Relaxed structures: P6/mmm YCo5(10-10) on P6322 Ni3N(11-21)

2 cells of YCo5(10-10) on 1 of Ni3N(11-21), with [1-21-3] along [1-213]; the film is strained by +1.8% and −2.3% in the plane and +0.3% along its normal. The learned potential PET-MAD placed the film on the substrate, for up to three pairs of terminations. DFT then relaxed up to 6 Å on each side of the interface, with the rest of the substrate held and the rest of the film rigid, and the same atoms of each slab alone.

The interface (30 Co, 12 N, 36 Ni and 6 Y atoms), relaxed in r2SCAN+rVV10:
84
Lattice="6.226 0 0 -1.1935 6.1105 0 0 0 38.4" pbc="T T F"
N 1.917 1.808 7.386
Ni 3.194 0.818 8.045
Ni 4.833 2.695 8.233
Ni 0.399 4.933 8.161
N 2.208 5.098 8.156
Ni 0.589 1.201 8.346
Ni 2.37 3.235 8.302
Ni 4.007 5.269 8.373
N 5.284 4.187 9.13
Ni 4.872 1.089 10.051
Ni 0.364 3.164 10.051
Ni 2.022 5.17 10.054
N 0.489 1.307 10.209
Ni 2.331 1.538 10.391
Ni 3.983 3.543 10.391
Ni -0.554 5.566 10.418
N 3.589 0.451 11.23
Ni 1.989 3.491 12.03
Ni 0.313 1.425 12.061
Ni 3.696 5.531 12.076
N 3.833 3.678 12.221
Ni 4.004 1.829 12.41
Ni -0.545 3.892 12.371
Ni 1.095 5.893 12.372
N 0.718 2.827 13.218
Ni 2.04 1.787 14.043
Ni -0.837 5.858 14.02
Ni 3.702 3.769 14.067
N 1.012 6.043 14.199
Ni 4.048 0.141 14.382
Ni 5.683 2.148 14.397
Ni 1.176 4.186 14.424
N 4.144 5.195 15.197
Ni 2.063 0.074 16.018
Ni 5.417 4.116 16.034
Ni 3.749 2.067 16.126
N 5.581 2.28 16.274
Ni 5.728 0.429 16.442
Ni 1.226 2.415 16.356
Ni 2.963 4.444 16.368
N 2.46 1.399 17.285
Ni 0.963 4.418 17.624
Ni 3.652 0.194 18.064
Ni 5.679 2.511 18.133
N 2.791 4.47 18.239
Ni 1.162 0.59 18.405
Ni 4.704 4.821 18.4
Ni 2.958 2.62 18.701
Co 4.931 1.016 19.819
Co 0.766 4.279 19.807
Co 3.08 4.813 20.178
Co 0.782 1.976 20.331
Co 2.619 0.446 20.376
Co 4.972 3.327 20.359
Co -0.834 5.691 20.858
Co 2.904 2.63 21.186
Co 1.658 1.075 22.528
Y 4.814 1.081 22.515
Y 1.056 4.183 22.521
Co 4.186 4.208 22.482
Co -0.747 5.677 23.922
Co 2.991 2.602 23.952
Co 2.643 0.335 24.683
Co 0.789 1.867 24.68
Co 5.149 3.38 24.679
Co 3.308 4.889 24.658
Co 4.828 1.092 25.408
Co 1.118 4.147 25.408
Co -0.14 2.62 26.832
Y 2.973 2.62 26.832
Y -0.737 5.675 26.832
Co 2.376 5.675 26.832
Co 4.828 1.092 28.257
Co 1.118 4.147 28.257
Co 2.643 0.328 28.97
Co 0.788 1.856 28.97
Co 5.159 3.384 28.97
Co 3.304 4.911 28.97
Co 2.973 2.62 29.682
Co -0.737 5.675 29.682
Co 1.715 1.092 31.107
Y 4.828 1.092 31.107
Y 1.118 4.147 31.107
Co 4.231 4.147 31.107

The slab of P6322 Ni3N(11-21) alone (12 N and 36 Ni atoms), relaxed in r2SCAN+rVV10:
48
Lattice="6.226 0 0 -1.1935 6.1105 0 0 0 24" pbc="T T F"
N 1.917 1.808 6.55
Ni 3.194 0.818 7.209
Ni 0.399 4.933 7.324
N 2.208 5.098 7.32
Ni 4.833 2.695 7.396
Ni 0.589 1.201 7.51
Ni 2.37 3.235 7.466
Ni 4.007 5.269 7.537
N 5.284 4.187 8.294
Ni 4.872 1.089 9.215
Ni 0.364 3.164 9.215
Ni 2.022 5.17 9.218
N 0.489 1.307 9.373
Ni 2.331 1.538 9.555
Ni 3.983 3.543 9.555
Ni -0.554 5.566 9.582
N 3.589 0.451 10.393
Ni 0.313 1.425 11.225
Ni 1.989 3.491 11.194
Ni 3.696 5.531 11.239
N 3.833 3.678 11.384
Ni -0.545 3.892 11.535
Ni 1.095 5.893 11.536
Ni 4.004 1.829 11.574
N 0.718 2.827 12.382
Ni 2.009 1.797 13.239
Ni 3.664 3.779 13.232
Ni -0.883 5.846 13.206
N 0.958 6.055 13.38
Ni 3.993 0.156 13.539
Ni 5.655 2.168 13.546
Ni 1.126 4.198 13.576
N 4.053 5.184 14.379
Ni 2.004 0.063 15.212
Ni 3.647 2.099 15.219
Ni 5.387 4.191 15.256
N 5.489 2.326 15.396
Ni 5.633 0.469 15.541
Ni 2.758 4.52 15.529
Ni 1.119 2.525 15.582
N 2.347 1.43 16.523
Ni 0.833 4.518 17.149
Ni 3.675 0.395 17.231
Ni 5.358 2.499 17.168
Ni 0.948 0.68 17.37
Ni 4.455 4.857 17.406
Ni 2.868 2.903 17.458
N 2.649 4.705 17.48

The strained slab of P6/mmm YCo5(10-10) alone (30 Co and 6 Y atoms), relaxed in r2SCAN+rVV10:
36
Lattice="6.226 0 0 -1.1935 6.1105 0 0 0 25.6" pbc="T T F"
Co 4.903 1.08 7.194
Co 1.193 4.135 7.194
Co 2.71 0.322 7.783
Co 0.87 1.838 7.783
Co 5.227 3.377 7.783
Co 3.386 4.893 7.783
Co 3.048 2.608 8.33
Co -0.662 5.663 8.331
Co 1.789 1.079 9.935
Y 4.904 1.08 9.885
Y 1.193 4.136 9.885
Co 4.307 4.136 9.935
Co 3.048 2.608 11.307
Co -0.662 5.663 11.307
Co 2.715 0.321 12.079
Co 0.868 1.842 12.079
Co 5.228 3.373 12.079
Co 3.382 4.894 12.079
Co 4.903 1.08 12.8
Co 1.193 4.135 12.8
Co -0.065 2.608 14.225
Y 3.048 2.608 14.225
Y -0.661 5.663 14.225
Co 2.452 5.663 14.225
Co 4.903 1.08 15.65
Co 1.193 4.135 15.65
Co 2.718 0.316 16.362
Co 0.863 1.844 16.362
Co 5.234 3.371 16.362
Co 3.379 4.899 16.362
Co 3.048 2.608 17.075
Co -0.661 5.663 17.075
Co 1.79 1.08 18.5
Y 4.903 1.08 18.5
Y 1.193 4.135 18.5
Co 4.306 4.135 18.5

The interface (30 Co, 12 N, 36 Ni and 6 Y atoms), relaxed in r2SCAN+rVV10:
84
Lattice="6.226 0 0 -1.1935 6.1105 0 0 0 38.4" pbc="T T F"
Ni 3.258 2.568 7.683
N 5.063 2.715 7.671
Ni 4.874 4.531 7.713
Ni 1.434 0.297 7.763
Ni 0.641 2.91 7.887
Ni 2.374 4.946 7.949
Ni 5.233 0.889 7.988
N 1.908 1.811 8.63
Ni 3.224 0.794 9.557
Ni 4.877 2.802 9.598
Ni 0.333 4.831 9.573
N 2.182 5.046 9.725
Ni 0.633 1.175 9.92
Ni 2.312 3.192 9.936
Ni 4.025 5.301 9.89
N 5.27 4.198 10.755
Ni 4.86 1.127 11.551
Ni 0.344 3.167 11.597
Ni 1.998 5.172 11.581
N 0.48 1.314 11.746
Ni 2.329 1.527 11.887
Ni 3.965 3.534 11.895
Ni -0.546 5.575 11.936
N 3.589 0.463 12.74
Ni 0.301 1.408 13.586
Ni 1.994 3.487 13.563
Ni 3.703 5.545 13.573
N 3.839 3.689 13.729
Ni -0.54 3.891 13.901
Ni 1.102 5.877 13.889
Ni 4 1.835 13.952
N 0.715 2.818 14.732
Ni 1.969 1.706 15.501
Ni 3.7 3.875 15.545
Ni -0.87 5.815 15.67
N 0.975 5.971 15.74
Ni 4.025 0.07 15.882
Ni 5.72 2.088 15.914
Ni 1.136 4.137 15.998
N 4.084 5.186 16.877
Ni 3.633 2.149 17.136
Ni 2.166 0.1 17.591
Ni 5.281 3.928 17.63
N 5.427 2.033 17.779
Ni 1.074 2.503 17.991
Ni 2.791 4.43 17.976
Ni 5.943 0.2 18.321
N 2.594 1.645 18.511
Co 4.259 1.811 19.397
Co 0.524 4.691 19.397
Co 1.872 0.92 20.005
Co 4.493 4.174 20.002
Co 2.651 5.651 20.025
Co 0.079 2.531 20.214
Co 2.322 3.316 20.492
Co 5.963 0.259 20.829
Co 1.033 1.772 22.216
Y 4.08 1.776 22.19
Y 0.468 4.811 22.17
Co 3.526 4.789 22.195
Co 6.011 0.218 23.614
Co 2.275 3.297 23.639
Co 1.959 0.985 24.364
Co 0.106 2.512 24.367
Co 4.484 4.049 24.361
Co 2.642 5.568 24.356
Co 4.165 1.743 25.088
Co 0.455 4.798 25.088
Co 2.906 0.215 26.513
Y 6.019 0.215 26.513
Y 2.31 3.27 26.513
Co 5.423 3.27 26.513
Co 4.165 1.743 27.938
Co 0.455 4.798 27.938
Co 1.979 0.979 28.65
Co 0.124 2.506 28.65
Co 4.495 4.034 28.65
Co 2.64 5.562 28.65
Co 6.019 0.215 29.363
Co 2.31 3.27 29.363
Co 1.052 1.743 30.787
Y 4.165 1.743 30.787
Y 0.455 4.798 30.787
Co 3.568 4.798 30.787

The slab of P6322 Ni3N(11-21) alone (12 N and 36 Ni atoms), relaxed in r2SCAN+rVV10:
48
Lattice="6.226 0 0 -1.1935 6.1105 0 0 0 24" pbc="T T F"
N 5.063 2.715 6.546
Ni 1.434 0.297 6.637
Ni 3.258 2.568 6.557
Ni 4.874 4.531 6.588
Ni 0.641 2.91 6.762
Ni 2.374 4.946 6.823
Ni 5.233 0.889 6.863
N 1.908 1.811 7.505
Ni 3.224 0.794 8.431
Ni 0.333 4.831 8.448
Ni 4.877 2.802 8.473
N 2.182 5.046 8.6
Ni 0.633 1.175 8.795
Ni 2.312 3.192 8.81
Ni 4.025 5.301 8.764
N 5.27 4.198 9.63
Ni 4.86 1.127 10.425
Ni 0.344 3.167 10.471
Ni 1.998 5.172 10.455
N 0.48 1.314 10.621
Ni 2.329 1.527 10.762
Ni 3.965 3.534 10.77
Ni -0.546 5.575 10.811
N 3.589 0.463 11.614
Ni 1.987 3.489 12.439
Ni 0.309 1.419 12.467
Ni 3.683 5.543 12.476
N 3.829 3.693 12.626
Ni 3.996 1.842 12.792
Ni -0.553 3.902 12.77
Ni 1.107 5.904 12.775
N 0.699 2.816 13.613
Ni -0.888 5.851 14.445
Ni 2.01 1.793 14.458
Ni 3.672 3.785 14.455
N 0.958 6.056 14.621
Ni 3.994 0.194 14.801
Ni 5.629 2.182 14.785
Ni 1.099 4.205 14.778
N 4.052 5.204 15.715
Ni 5.363 4.145 16.425
Ni 2.022 0.019 16.482
Ni 3.696 2.145 16.578
Ni 2.677 4.477 16.601
Ni 5.721 0.547 16.686
N 5.554 2.364 16.697
Ni 1.162 2.506 16.775
N 2.352 1.434 17.439

The interface (30 Co, 12 N, 36 Ni and 6 Y atoms), relaxed in r2SCAN+rVV10:
84
Lattice="6.226 0 0 -1.1935 6.1105 0 0 0 38.4" pbc="T T F"
Ni 3.258 2.568 7.321
N 5.063 2.715 7.31
Ni 1.434 0.297 7.401
Ni 4.874 4.531 7.352
Ni 0.641 2.91 7.526
Ni 5.233 0.889 7.627
Ni 2.374 4.946 7.588
N 1.908 1.811 8.269
Ni 3.224 0.794 9.195
Ni 4.877 2.802 9.237
Ni 0.333 4.831 9.212
N 2.182 5.046 9.364
Ni 4.025 5.301 9.528
Ni 0.633 1.175 9.559
Ni 2.312 3.192 9.574
N 5.27 4.198 10.394
Ni 4.86 1.127 11.189
Ni 0.344 3.167 11.236
Ni 1.998 5.172 11.219
N 0.48 1.314 11.385
Ni 2.329 1.527 11.526
Ni 3.965 3.534 11.534
Ni -0.546 5.575 11.575
N 3.589 0.463 12.378
Ni 0.293 1.434 13.233
Ni 1.979 3.497 13.204
Ni 3.687 5.534 13.219
N 3.821 3.681 13.377
Ni -0.561 3.893 13.543
Ni 1.094 5.893 13.516
Ni 3.996 1.834 13.576
N 0.7 2.842 14.386
Ni 1.996 1.789 15.167
Ni 3.673 3.806 15.215
Ni -0.91 5.839 15.203
N 0.935 6.022 15.337
Ni 3.986 0.128 15.533
Ni 5.676 2.194 15.604
Ni 1.099 4.191 15.63
N 4.045 5.19 16.436
Ni 2.003 0.22 17.128
Ni 3.586 2.115 17.07
Ni 5.301 4.17 17.381
N 5.432 2.307 17.452
Ni 2.787 4.446 17.547
Ni 5.695 0.457 17.554
Ni 1.07 2.573 17.646
N 2.434 1.458 18.464
Y 4.504 2.275 19.635
Y 0.878 5.299 19.568
Co 4.104 5.299 19.637
Co 1.557 2.167 19.928
Co 0.165 0.687 21.305
Co 2.65 3.775 21.371
Co 4.849 4.513 21.811
Co 3.029 6.032 21.837
Co 0.486 2.97 21.884
Co 2.402 1.421 21.964
Co 0.848 5.229 22.546
Co 4.594 2.19 22.582
Y 0.193 0.644 24.041
Co -0.414 3.728 24.029
Co 3.304 0.657 24.054
Y 2.716 3.716 24.059
Co 4.543 2.206 25.487
Co 0.833 5.261 25.487
Co 2.357 1.442 26.199
Co 0.502 2.97 26.199
Co 4.873 4.498 26.199
Co 3.018 6.025 26.199
Co 0.172 0.679 26.912
Co 2.688 3.734 26.912
Co 1.43 2.206 28.337
Y 4.543 2.206 28.337
Y 0.833 5.261 28.337
Co 3.946 5.261 28.337
Co 0.172 0.679 29.762
Co 2.688 3.734 29.762
Co 2.357 1.442 30.474
Co 0.502 2.97 30.474
Co 4.873 4.498 30.474
Co 3.018 6.025 30.474
Co 4.543 2.206 31.186
Co 0.833 5.261 31.186

The strained slab of P6/mmm YCo5(10-10) alone (30 Co and 6 Y atoms), relaxed in r2SCAN+rVV10:
36
Lattice="6.226 0 0 -1.1935 6.1105 0 0 0 25.6" pbc="T T F"
Y 4.567 2.205 7.029
Y 0.845 5.271 7.028
Co 1.448 2.21 7.248
Co 3.964 5.266 7.248
Co 0.19 0.683 8.397
Co 2.706 3.738 8.505
Co 2.383 1.435 9.232
Co 0.508 2.979 9.232
Co 4.904 4.496 9.232
Co 3.029 6.041 9.232
Co 4.503 2.258 9.83
Co 0.909 5.218 9.83
Y 0.19 0.682 11.31
Co 3.303 0.682 11.367
Co -0.407 3.738 11.367
Y 2.706 3.738 11.389
Co 4.561 2.21 12.8
Co 0.851 5.266 12.8
Co 2.375 1.446 13.512
Co 0.52 2.974 13.512
Co 4.891 4.502 13.512
Co 3.037 6.029 13.512
Co 0.19 0.683 14.225
Co 2.706 3.738 14.225
Co 1.448 2.21 15.65
Y 4.561 2.21 15.65
Y 0.851 5.266 15.65
Co 3.964 5.266 15.65
Co 0.19 0.683 17.075
Co 2.706 3.738 17.075
Co 2.375 1.446 17.787
Co 0.52 2.974 17.787
Co 4.891 4.502 17.787
Co 3.037 6.029 17.787
Co 4.561 2.21 18.5
Co 0.851 5.266 18.5
